Relaxed structures from a DFT study of a Si vacancy near the interface of SiO2 on Si(001) (model 3)

They can include metastable forms and reference structures, such as a clean host or a free molecule. Learned potentials proposed many of the starting structures, and made any amorphous part.

A periodic cell (H6O69Si132, charge +2), relaxed in r2SCAN:
207
Lattice="10.8886 0 0 0 10.8886 0 0.5359 0.1607 30.0152" pbc="T T T"
O 2.845 8.103 0.177
H 2.537 1.661 0.319
O 8.36 2.618 0.257
Si 4.42 4.078 0.597
Si 1.682 7.029 0.624
Si 7.278 1.479 0.75
Si 7.581 7.315 0.718
Si 3.946 9.212 0.704
Si 9.516 3.66 0.795
Si 9.24 9.081 0.782
Si 1.429 0.97 0.979
Si 2.849 5.354 1.886
Si 8.359 5.415 1.918
Si 5.685 8.139 1.91
Si 5.643 2.653 2.01
Si 0.148 8.104 2.068
Si 8.333 10.797 2.122
Si 0.141 2.529 2.165
Si 2.81 10.511 2.339
Si 4.473 6.526 3.084
Si 1.516 4.037 3.349
Si 6.966 4.086 3.319
Si 4.202 1.287 3.353
Si 9.684 6.693 3.37
Si 6.879 9.507 3.428
Si 9.691 1.214 3.511
Si 1.483 9.121 3.776
Si 2.876 2.692 4.711
Si 0.206 5.447 4.727
Si 8.314 8.13 4.702
Si 5.589 0.031 4.766
Si 8.339 2.724 4.751
Si 5.605 5.42 4.771
Si 0.161 10.761 4.882
Si 1.532 7.067 5.827
Si 1.501 1.36 6.105
Si 6.946 1.423 6.127
Si 4.192 4.091 6.08
Si 9.715 4.088 6.093
Si 6.974 6.802 6.094
Si 9.585 9.499 6.164
Si 4.359 9.688 6.287
Si 2.853 5.612 7.306
Si 8.331 5.429 7.443
Si 0.143 8.166 7.417
Si 0.148 2.724 7.466
Si 5.563 2.766 7.465
Si 5.589 8.126 7.475
Si 2.812 10.902 7.503
Si 8.273 10.927 7.487
Si 1.512 4.171 8.726
Si 4.224 1.404 8.818
Si 9.664 1.38 8.848
Si 6.956 4.101 8.823
Si 4.198 6.819 8.833
Si 9.695 6.787 8.789
Si 1.462 9.513 8.831
Si 6.908 9.583 8.837
Si 2.858 2.797 10.135
Si 8.3 8.156 10.114
Si 8.291 2.738 10.21
Si 11.038 5.437 10.157
Si 5.59 5.457 10.175
Si 2.84 8.191 10.199
Si 5.533 10.935 10.19
Si 11.017 10.891 10.194
Si 1.518 1.396 11.501
Si 4.247 4.1 11.544
Si 1.5 6.777 11.534
Si 6.961 6.827 11.526
Si 9.617 9.514 11.5
Si 4.179 9.595 11.55
Si 6.878 1.409 11.565
Si 9.681 4.103 11.55
Si 10.951 8.096 12.835
Si 5.583 8.23 12.825
Si 8.206 10.847 12.824
Si 2.844 0.071 12.948
Si 11.058 2.723 12.869
Si 2.907 5.458 12.905
Si 8.32 5.469 12.919
Si 5.556 2.783 12.998
Si 9.59 1.327 14.072
Si 1.421 9.461 14.121
Si 1.562 4.065 14.243
Si 4.285 6.899 14.214
Si 6.965 4.176 14.348
Si 9.654 6.807 14.34
Si 6.884 9.531 14.274
Si 4.197 1.426 14.399
Si 10.875 10.766 15.394
Si 8.375 2.692 15.535
Si 2.812 8.194 15.51
Si 11.094 5.401 15.594
Si 5.767 5.77 15.663
Si 8.256 8.202 15.659
Si 5.571 10.908 15.686
Si 3.037 2.982 15.786
O 1.056 0.912 16.082
Si 10.104 3.66 16.794
Si 7.255 1.168 16.934
Si 4.213 4.646 16.89
Si 1.781 6.584 16.89
Si 3.991 9.641 16.901
Si 9.397 9.774 16.928
Si 0.806 2.01 17.255
O 2.323 2.612 17.268
Si 6.911 7.14 17.277
O 3.01 5.637 17.418
O 8.337 10.925 17.434
H 3.069 10.58 17.598
O 6.736 2.02 18.218
O 5.009 4.037 18.165
H 9.69 4.048 18.152
O 1.064 7.24 18.188
O 9.981 9.013 18.251
Si 5.37 8.546 18.404
O 11.146 1.188 18.533
Si 6.306 3.423 18.906
O 7.555 4.468 18.909
O 9.558 6.451 18.949
Si 10.615 7.691 18.967
Si 7.988 6.029 19.156
O 5.981 9.834 19.237
O 4.779 7.514 19.539
Si 10.908 1.23 20.138
O 5.851 3.129 20.406
O 9.329 1.186 20.544
O 11.052 8.124 20.457
O 0.685 2.609 20.614
O 7.726 6.321 20.741
Si 5.653 10.407 20.731
O 0.701 10.772 20.743
O 4.667 0.794 20.757
O 3.264 2.969 21.018
Si 4.719 2.339 21.245
Si 4.568 7.665 21.151
O 1.588 4.968 21.373
Si 10.941 9.437 21.402
O 7.041 10.89 21.374
Si 1.777 3.349 21.54
O 3.04 7.266 21.485
O 4.927 9.201 21.542
O 9.358 9.701 21.647
Si 8.596 0.24 21.654
O 5.525 6.68 21.995
Si 7.018 6.103 22.195
Si 2.321 6.07 22.304
O 6.994 4.542 22.65
O 5.218 2.504 22.779
O 0.796 9.168 22.8
O 1.48 2.819 23.033
O 8.735 0.913 23.109
O 3.467 5.239 23.095
O 1.328 6.681 23.416
O 7.727 6.949 23.384
Si 6.211 3.484 23.609
H 1.948 3.2 23.783
Si 0.673 8.053 23.959
O 10.027 7.761 24.294
Si 8.066 1.178 24.546
O 7.205 2.548 24.475
Si 3.904 5.086 24.628
O 5.335 4.353 24.663
Si 8.594 7.213 24.724
O 7.143 10.789 24.986
O 2.739 4.143 25.266
O 1.396 8.584 25.289
O 3.987 6.518 25.358
O 8.757 5.806 25.539
O 9.277 1.384 25.602
O 7.946 8.343 25.705
O 5.419 8.754 25.679
H 2.875 10.572 25.838
Si 6.84 9.507 25.935
O 0.733 2.659 26.139
Si 4.523 7.613 26.417
Si 2.18 9.42 26.42
Si 2.017 3.532 26.567
Si 10.148 2.206 26.67
O 9.364 3.589 27.025
Si 8.978 5.168 27.004
O 3.264 8.386 27.086
O 3.086 2.577 27.316
O 5.305 4.11 27.406
O 1.636 4.772 27.534
O 5.387 6.797 27.54
O 1.134 9.96 27.541
O 6.794 10.081 27.47
O 5.341 1.426 27.828
O 7.607 5.343 27.837
O 10.174 5.999 27.761
O 10.394 1.192 27.93
Si 4.526 2.808 27.992
Si 6.023 5.411 28.079
Si 6.101 0.182 28.536
Si 0.598 5.466 28.545
Si 11.113 10.778 28.583
O 1.386 6.641 29.342
H 7.768 7.314 29.305
O 10.034 9.746 29.25
O 7.25 0.828 29.479
O 5.038 10.244 29.458
O 4.283 3.202 29.552
O 10.984 4.333 29.587
O 5.795 5.32 29.706
O 1.111 0.348 29.858

A periodic cell (H6O69Si132, charge +2), relaxed in r2SCAN:
207
Lattice="10.8886 0 0 0 10.8886 0 0.5359 0.1607 30.0152" pbc="T T T"
O 2.805 8.127 0.133
O 8.383 2.644 0.211
Si 4.19 8.875 0.375
Si 4.293 4.094 0.631
Si 1.598 7.033 0.605
Si 7.271 1.541 0.725
Si 7.551 7.333 0.684
Si 9.192 9.124 0.712
Si 9.577 3.642 0.752
H 2.895 0.945 1.067
Si 1.458 0.623 1.314
Si 2.783 5.402 1.877
Si 8.427 5.451 1.897
Si 5.693 2.795 1.979
Si 5.683 8.088 1.995
Si 0.076 8.2 1.962
Si 8.319 10.852 2.074
Si 0.186 2.483 2.151
Si 1.373 9.778 3.113
Si 1.463 4.077 3.328
Si 6.989 4.217 3.337
Si 4.166 6.781 3.262
Si 9.708 6.78 3.353
Si 6.869 9.593 3.388
Si 9.604 1.319 3.513
Si 4.432 1.605 3.522
Si 2.825 8.326 4.49
Si 2.821 2.758 4.719
Si 8.268 2.8 4.728
Si 0.153 5.451 4.728
Si 5.548 5.495 4.69
Si 8.277 8.158 4.671
Si 5.551 0.028 4.781
Si 0.104 10.866 4.779
Si 1.52 6.912 5.968
Si 4.144 9.546 6.047
Si 1.474 1.367 6.087
Si 6.933 1.444 6.106
Si 4.23 4.128 6.077
Si 9.67 4.107 6.093
Si 6.916 6.839 6.068
Si 9.621 9.504 6.089
Si 11.015 2.738 7.45
Si 2.845 5.53 7.388
Si 8.284 5.463 7.422
Si 5.54 8.205 7.413
Si 11.016 8.165 7.411
Si 2.825 10.907 7.44
Si 8.29 10.914 7.436
Si 5.553 2.763 7.457
Si 4.185 1.394 8.782
Si 9.648 1.385 8.821
Si 1.501 4.128 8.764
Si 6.942 4.115 8.812
Si 4.217 6.84 8.806
Si 9.663 6.808 8.776
Si 1.462 9.538 8.792
Si 6.895 9.576 8.784
Si 5.537 0.062 10.146
Si 2.86 2.77 10.146
Si 11.018 5.446 10.14
Si 8.28 8.179 10.097
Si 8.283 2.745 10.187
Si 5.583 5.473 10.164
Si 2.83 8.199 10.164
Si 11.009 10.895 10.169
Si 1.51 1.387 11.5
Si 6.87 1.414 11.54
Si 4.239 4.109 11.531
Si 9.675 4.106 11.537
Si 1.495 6.786 11.509
Si 6.959 6.836 11.516
Si 9.615 9.514 11.483
Si 4.189 9.599 11.514
Si 10.956 8.106 12.821
Si 5.579 8.236 12.809
Si 8.207 10.859 12.802
Si 11.055 2.727 12.858
Si 2.903 5.471 12.888
Si 8.319 5.474 12.906
Si 2.844 10.946 12.93
Si 5.56 2.793 12.979
Si 9.592 1.329 14.061
Si 1.434 9.451 14.119
Si 1.564 4.074 14.228
Si 4.282 6.907 14.204
Si 6.971 4.177 14.339
Si 9.662 6.805 14.326
Si 6.886 9.539 14.254
Si 4.207 1.426 14.375
Si 10.883 10.765 15.376
Si 8.384 2.696 15.528
Si 2.826 8.2 15.52
Si 11.1 5.403 15.591
Si 5.772 5.777 15.647
Si 8.258 8.201 15.636
Si 5.579 10.914 15.675
Si 3.043 2.981 15.76
O 1.06 0.904 16.081
Si 10.116 3.656 16.792
Si 7.266 1.171 16.923
Si 4.223 4.643 16.881
Si 1.794 6.584 16.884
Si 4.008 9.651 16.909
Si 9.403 9.77 16.912
O 2.339 2.611 17.247
Si 0.821 2.006 17.25
Si 6.917 7.148 17.268
O 3.016 5.625 17.413
O 8.348 10.925 17.422
H 3.088 10.593 17.606
O 6.751 2.016 18.217
O 5.02 4.028 18.154
H 9.704 4.041 18.152
O 1.082 7.238 18.188
O 9.993 9.011 18.236
Si 5.396 8.565 18.41
O 11.191 1.188 18.545
Si 6.321 3.422 18.895
O 7.564 4.473 18.897
O 9.573 6.449 18.931
Si 10.627 7.691 18.954
Si 8.002 6.032 19.138
O 6.024 9.837 19.261
O 4.803 7.528 19.545
Si 10.944 1.221 20.146
O 5.875 3.137 20.402
O 11.058 8.119 20.449
O 9.361 1.175 20.543
O 0.714 2.597 20.639
O 7.754 6.326 20.729
O 4.707 0.795 20.782
Si 5.694 10.409 20.754
O 0.725 10.759 20.761
O 3.298 2.963 21.033
Si 4.602 7.668 21.157
Si 4.759 2.344 21.255
O 1.621 4.957 21.406
Si 10.958 9.42 21.408
O 7.074 10.9 21.416
O 3.078 7.256 21.5
Si 1.811 3.335 21.558
O 4.963 9.2 21.561
Si 8.637 0.243 21.667
O 9.379 9.694 21.665
O 5.56 6.68 21.996
Si 7.056 6.108 22.183
Si 2.376 6.054 22.324
O 7.045 4.549 22.647
O 5.268 2.518 22.788
O 0.801 9.128 22.81
O 8.82 0.931 23.118
O 1.525 2.795 23.05
O 3.529 5.214 23.099
O 7.762 6.957 23.377
O 1.412 6.668 23.463
Si 6.271 3.492 23.611
H 2.023 3.157 23.79
Si 0.708 8.024 23.98
O 10.08 7.665 24.331
Si 8.121 1.18 24.542
O 7.276 2.558 24.473
Si 3.966 5.069 24.632
O 5.409 4.36 24.682
Si 8.613 7.192 24.729
O 7.168 10.788 24.91
O 2.821 4.109 25.277
O 4.03 6.513 25.349
O 1.399 8.602 25.312
O 8.684 5.792 25.57
O 9.282 1.338 25.671
O 7.995 8.366 25.685
O 5.467 8.753 25.677
H 2.921 10.575 25.794
Si 6.885 9.526 25.884
O 0.704 2.718 26.047
Si 4.556 7.615 26.399
Si 2.222 9.442 26.41
Si 1.981 3.569 26.535
Si 10.179 2.216 26.68
O 9.354 3.575 27.041
Si 8.912 5.138 27.028
O 3.309 8.403 27.07
O 2.947 2.594 27.396
O 1.564 4.86 27.418
O 6.853 10.174 27.396
O 5.155 4.101 27.466
O 5.389 6.804 27.553
O 1.233 10.007 27.566
O 5.22 1.425 27.838
O 10.075 6.001 27.801
O 7.525 5.243 27.854
O 10.564 1.276 27.968
Si 4.389 2.798 28.072
Si 5.946 5.38 28.098
Si 6.119 0.239 28.457
Si 0.557 5.492 28.499
Si 11.252 10.843 28.628
O 10.088 9.869 29.23
O 1.349 6.676 29.282
H 7.671 7.296 29.292
O 5.095 10.142 29.319
O 7.189 0.911 29.452
O 11.037 4.325 29.543
O 4.159 3.128 29.651
O 5.671 5.322 29.711
O 1.323 0.332 29.899

A periodic cell (H6O69Si132, charge +2), relaxed in r2SCAN:
207
Lattice="10.8886 0 0 0 10.8886 0 0.5359 0.1607 30.0152" pbc="T T T"
O 2.798 8.134 0.129
O 8.311 2.686 0.218
O 0.42 10.845 0.297
Si 1.614 7.048 0.493
Si 4.241 4.023 0.634
Si 7.356 7.27 0.586
Si 8.968 9.004 0.553
Si 7.198 1.555 0.657
Si 9.449 3.765 0.728
Si 3.936 9.177 0.706
H 1.062 2.037 1.211
Si 10.8 8.126 1.758
Si 2.77 5.429 1.853
Si 8.292 5.495 1.852
Si 5.631 8.102 1.907
Si 0.741 10.282 1.855
Si 5.583 2.678 1.99
Si 8.23 10.8 1.965
Si 0.1 2.729 2.112
Si 2.927 10.279 2.58
Si 4.226 6.758 3.211
Si 4.184 1.296 3.34
Si 9.592 1.308 3.311
Si 6.917 4.146 3.265
Si 1.474 4.151 3.342
Si 9.65 6.799 3.305
Si 6.827 9.557 3.35
Si 2.98 8.427 4.39
Si 0.141 10.866 4.508
Si 8.303 2.807 4.645
Si 8.264 8.187 4.639
Si 2.857 2.754 4.654
Si 0.165 5.54 4.696
Si 5.565 5.47 4.67
Si 5.603 0.079 4.763
Si 1.474 1.346 5.932
Si 1.554 7.029 5.869
Si 9.684 9.551 5.938
Si 6.987 1.46 6.042
Si 4.22 4.117 6.016
Si 9.693 4.129 6.013
Si 6.932 6.832 6.024
Si 4.241 9.567 6.03
Si 2.869 5.584 7.305
Si 0.159 8.237 7.346
Si 8.353 0.065 7.369
Si 0.148 2.732 7.365
Si 5.591 2.79 7.409
Si 8.311 5.471 7.384
Si 5.586 8.207 7.405
Si 2.839 10.922 7.364
Si 4.215 1.407 8.709
Si 1.53 4.146 8.669
Si 9.704 6.837 8.702
Si 1.496 9.572 8.747
Si 6.966 9.589 8.726
Si 9.69 1.399 8.773
Si 6.967 4.128 8.771
Si 4.232 6.851 8.766
Si 5.574 0.075 10.096
Si 2.893 2.797 10.091
Si 5.609 5.493 10.142
Si 11.054 5.465 10.084
Si 2.857 8.22 10.139
Si 8.327 8.194 10.068
Si 11.048 10.922 10.149
Si 8.311 2.765 10.161
Si 1.551 1.412 11.462
Si 6.895 1.425 11.506
Si 4.266 4.12 11.498
Si 9.709 4.13 11.493
Si 1.523 6.797 11.476
Si 6.991 6.856 11.482
Si 9.656 9.529 11.457
Si 4.223 9.617 11.475
Si 11.088 2.752 12.838
Si 10.988 8.12 12.816
Si 5.606 8.254 12.799
Si 8.238 10.869 12.788
Si 2.883 0.084 12.912
Si 2.93 5.48 12.876
Si 8.349 5.494 12.889
Si 5.58 2.805 12.969
Si 9.627 1.345 14.039
Si 1.47 9.476 14.104
Si 1.591 4.082 14.221
Si 4.307 6.919 14.191
Si 6.915 9.551 14.246
Si 6.997 4.196 14.318
Si 9.687 6.822 14.319
Si 4.223 1.438 14.373
Si 10.902 10.774 15.381
Si 8.409 2.706 15.515
Si 2.849 8.214 15.521
Si 11.127 5.416 15.589
Si 5.788 5.786 15.657
Si 8.272 8.21 15.655
Si 5.607 10.929 15.675
Si 3.055 2.992 15.785
O 1.055 0.911 16.12
Si 10.128 3.675 16.788
Si 7.292 1.187 16.923
Si 4.241 4.651 16.886
Si 1.811 6.6 16.896
Si 4.039 9.662 16.909
Si 9.424 9.776 16.914
Si 0.816 2.015 17.289
O 2.334 2.622 17.263
Si 6.928 7.155 17.286
O 3.038 5.645 17.416
O 8.374 10.941 17.42
H 3.11 10.608 17.589
H 9.698 4.082 18.135
O 6.778 2.038 18.211
O 5.043 4.045 18.16
O 1.094 7.246 18.2
O 10.021 9.028 18.241
Si 5.402 8.576 18.443
O 11.171 1.219 18.593
Si 6.34 3.436 18.906
O 7.585 4.486 18.912
O 9.585 6.479 18.969
Si 10.649 7.716 18.98
Si 8.018 6.044 19.173
O 6.025 9.852 19.288
O 4.787 7.551 19.573
Si 10.948 1.254 20.206
O 5.893 3.141 20.41
O 11.09 8.155 20.469
O 9.377 1.221 20.652
O 0.738 2.636 20.657
O 4.704 0.814 20.801
O 7.76 6.314 20.764
Si 5.696 10.428 20.785
O 0.73 10.787 20.813
O 3.318 3.02 21.05
Si 4.599 7.68 21.192
Si 4.766 2.367 21.272
O 7.076 10.926 21.442
O 1.599 4.989 21.504
Si 10.964 9.44 21.452
Si 1.827 3.365 21.597
O 3.079 7.27 21.556
O 4.972 9.213 21.59
Si 8.636 0.249 21.738
O 9.376 9.699 21.673
O 5.562 6.679 22.01
Si 7.056 6.107 22.221
Si 2.373 6.089 22.411
O 7.043 4.552 22.703
O 5.277 2.524 22.805
O 0.77 9.15 22.874
O 1.555 2.758 23.064
O 8.796 0.852 23.229
O 3.522 5.22 23.156
O 7.761 6.973 23.399
O 1.451 6.74 23.569
Si 6.271 3.482 23.659
H 2.053 3.092 23.817
Si 0.689 8.075 24.078
O 10.065 7.664 24.399
O 7.263 2.528 24.517
Si 8.074 1.128 24.643
O 5.393 4.336 24.727
Si 3.933 5.015 24.691
Si 8.589 7.183 24.773
O 7.095 10.758 25.015
O 2.798 4 25.279
O 3.935 6.437 25.443
O 1.307 8.709 25.43
O 8.65 5.753 25.567
O 7.948 8.335 25.74
O 5.412 8.664 25.683
O 9.211 1.268 25.806
Si 6.804 9.467 25.958
H 2.885 10.61 25.968
O 0.661 2.599 26.06
Si 1.921 3.488 26.53
Si 4.501 7.557 26.456
Si 2.192 9.463 26.559
Si 10.154 2.153 26.772
Si 8.879 5.102 27.028
O 9.371 3.551 27.082
O 3.269 8.368 27.125
O 1.46 4.803 27.347
O 2.861 2.548 27.443
O 5.073 4.048 27.483
O 6.692 10.06 27.484
O 5.353 6.737 27.582
O 5.139 1.374 27.805
O 7.477 5.156 27.83
O 10.021 6.017 27.781
O 1.305 10.018 27.82
O 10.58 1.26 28.1
Si 4.318 2.736 28.088
Si 5.902 5.306 28.107
Si 0.518 5.495 28.446
Si 6.006 0.206 28.514
Si 11.154 10.78 28.791
O 9.9 9.777 29.091
O 1.409 6.651 29.161
H 7.494 7.177 29.205
O 7.17 0.97 29.345
O 10.968 4.384 29.536
O 5.01 10.288 29.521
O 4.099 3.045 29.676
O 5.668 5.211 29.724

A periodic cell (H6O69Si132), relaxed in r2SCAN:
207
Lattice="10.8886 0 0 0 10.8886 0 0.5359 0.1607 30.0152" pbc="T T T"
O 2.783 8.106 0.089
O 8.212 2.66 0.272
Si 3.993 9.164 0.43
Si 1.55 7.132 0.599
Si 8.955 9.07 0.611
Si 4.184 4.03 0.666
Si 7.357 7.279 0.678
Si 7.118 1.526 0.789
Si 9.464 3.602 0.798
H 3.401 10.409 0.978
Si 0.751 10.851 1.543
Si 10.848 8.441 1.824
Si 2.689 5.425 1.882
Si 8.363 5.466 1.926
Si 5.537 8.149 1.929
Si 0.071 2.331 2.114
Si 5.468 2.661 2.076
Si 8.199 10.81 2.084
Si 1.42 3.984 3.293
Si 6.891 4.14 3.334
Si 4.148 6.779 3.252
Si 9.703 6.913 3.308
Si 2.225 10.453 3.317
Si 6.765 9.55 3.415
Si 4.06 1.278 3.53
Si 9.533 1.254 3.547
Si 2.888 8.368 4.508
Si 0.142 5.485 4.647
Si 5.538 5.512 4.695
Si 8.272 8.217 4.684
Si 0.264 0.065 4.753
Si 5.558 0.066 4.845
Si 2.833 2.815 4.791
Si 8.234 2.791 4.752
Si 1.523 6.937 5.935
Si 9.714 9.555 6.034
Si 6.931 1.442 6.145
Si 4.215 4.179 6.1
Si 9.652 4.156 6.058
Si 6.919 6.866 6.066
Si 4.184 9.559 6.109
Si 1.464 1.482 6.167
Si 8.355 0.064 7.418
Si 8.279 5.491 7.42
Si 2.862 5.588 7.396
Si 0.139 8.181 7.398
Si 2.822 0.054 7.454
Si 5.551 2.796 7.468
Si 10.989 2.828 7.489
Si 5.57 8.22 7.454
Si 4.192 1.424 8.794
Si 9.656 1.424 8.842
Si 6.941 4.139 8.816
Si 1.51 4.192 8.778
Si 9.669 6.834 8.772
Si 4.22 6.877 8.835
Si 1.467 9.56 8.793
Si 6.95 9.607 8.778
Si 5.566 0.09 10.138
Si 8.3 8.204 10.108
Si 2.863 2.803 10.151
Si 8.284 2.779 10.202
Si 5.592 5.498 10.178
Si 11.028 5.492 10.155
Si 2.842 8.241 10.181
Si 11.023 10.925 10.175
Si 1.524 1.41 11.506
Si 4.245 4.133 11.542
Si 9.686 4.136 11.541
Si 1.505 6.825 11.524
Si 6.971 6.861 11.523
Si 9.63 9.542 11.493
Si 4.208 9.637 11.516
Si 6.878 1.44 11.552
Si 10.966 8.135 12.838
Si 5.589 8.262 12.813
Si 8.218 10.883 12.812
Si 2.866 0.09 12.938
Si 11.064 2.75 12.861
Si 2.909 5.496 12.898
Si 8.33 5.498 12.916
Si 5.563 2.813 12.992
Si 9.607 1.349 14.071
Si 1.45 9.481 14.124
Si 1.573 4.089 14.234
Si 4.293 6.93 14.209
Si 6.982 4.198 14.343
Si 9.674 6.827 14.335
Si 6.897 9.557 14.259
Si 4.211 1.447 14.392
Si 10.898 10.786 15.385
Si 8.39 2.712 15.537
Si 2.831 8.219 15.525
Si 11.11 5.418 15.599
Si 8.274 8.226 15.649
Si 5.775 5.79 15.657
Si 5.591 10.932 15.681
Si 3.055 3.006 15.772
O 1.081 0.921 16.091
Si 10.125 3.669 16.8
Si 7.277 1.181 16.924
Si 4.23 4.661 16.879
Si 1.804 6.598 16.886
Si 4.023 9.661 16.912
Si 9.419 9.789 16.912
Si 0.836 2.023 17.254
O 2.347 2.634 17.265
Si 6.929 7.154 17.262
O 3.027 5.648 17.429
O 8.364 10.944 17.438
H 3.114 10.595 17.635
O 6.748 2.017 18.223
O 5.017 4.04 18.164
H 9.723 4.046 18.167
O 1.085 7.246 18.196
O 9.998 9.024 18.246
Si 5.406 8.556 18.4
O 0.334 1.193 18.552
Si 6.315 3.424 18.893
O 7.564 4.468 18.904
O 9.571 6.453 18.935
Si 10.625 7.695 18.949
Si 7.999 6.031 19.136
O 6.042 9.817 19.267
O 4.799 7.524 19.537
Si 10.945 1.208 20.143
O 5.867 3.126 20.401
O 9.355 1.155 20.506
O 11.049 8.109 20.453
O 0.699 2.578 20.674
O 7.76 6.299 20.738
O 4.703 0.773 20.77
Si 5.698 10.392 20.751
O 0.718 10.746 20.771
O 3.289 2.927 21.024
Si 4.605 7.652 21.147
Si 4.755 2.321 21.247
O 1.637 4.936 21.394
Si 10.944 9.406 21.411
O 7.069 10.904 21.415
O 3.083 7.238 21.498
Si 8.634 0.245 21.649
Si 1.815 3.316 21.568
O 4.971 9.182 21.564
O 9.365 9.689 21.661
O 5.555 6.651 21.979
Si 7.047 6.076 22.185
Si 2.387 6.03 22.32
O 7.021 4.518 22.655
O 5.254 2.487 22.783
O 0.776 9.104 22.815
O 8.839 0.966 23.078
O 1.544 2.796 23.07
O 3.527 5.188 23.108
O 1.403 6.638 23.438
O 7.74 6.924 23.381
Si 6.25 3.458 23.622
H 2.003 3.195 23.815
Si 0.691 7.981 23.971
O 10.068 7.591 24.303
Si 8.126 1.146 24.512
O 7.257 2.515 24.467
O 5.381 4.311 24.694
Si 3.958 5.068 24.653
Si 8.6 7.145 24.735
O 7.195 10.717 24.791
O 2.783 4.162 25.319
O 4.084 6.535 25.305
O 1.385 8.547 25.295
O 9.29 1.3 25.635
O 8.65 5.746 25.571
O 8.012 8.341 25.67
O 5.495 8.755 25.792
H 2.872 10.523 25.845
Si 6.928 9.529 25.875
O 0.684 2.722 26.035
Si 4.569 7.581 26.445
Si 2.183 9.368 26.431
Si 1.962 3.554 26.57
Si 10.171 2.179 26.668
O 9.319 3.519 27.022
Si 8.881 5.085 27.035
O 3.271 8.326 27.064
O 7.021 10.317 27.294
O 2.929 2.531 27.359
O 5.144 3.989 27.492
O 1.541 4.799 27.509
O 1.134 9.891 27.548
O 5.348 6.688 27.56
O 10.053 5.953 27.777
O 10.573 1.228 27.938
O 5.15 1.315 27.883
O 7.493 5.17 27.851
Si 4.347 2.702 28.107
Si 5.914 5.278 28.134
Si 6.132 11.032 28.439
Si 11.39 5.456 28.558
Si 11.156 10.743 28.607
O 5.266 9.819 29.076
O 9.902 9.855 29.141
O 1.27 6.655 29.325
H 7.487 7.186 29.293
O 7.107 0.866 29.498
O 10.91 4.291 29.567
O 4.052 3.062 29.666
O 5.648 5.188 29.738
O 1.25 11.032 29.896
